Relaxed point defects in LaFeGe3 (I4mm)

Each is one defect in a periodic cell, named by the atoms that it adds and removes. Nearby atoms may have rearranged, and its site needn't be the most stable one. Unless it was free, the lattice is the bulk crystal's, which may come from another functional.

One interstitial H atom (Fe2Ge6HLa2, net moment 2.1 μB), relaxed in r2SCAN with the lattice free:
11
Lattice="2.2255 -2.1309 -4.9487 0.0077 0.1266 -9.9483 4.4393 4.3842 -0.0578" pbc="T T T"
Fe 2.229 -1.962 -11.647
H 2.214 -0.747 -10.691
Ge 2.233 2.314 -9.433
Ge 4.415 2.331 -7.651
Ge 2.21 0.044 -7.627
Fe 4.451 0.127 -6.758
La 6.646 2.238 -5.067
La 2.227 2.252 -5.066
Ge 4.437 4.363 -4.401
Ge 2.25 0.059 -2.753
Ge 4.454 2.171 -2.659
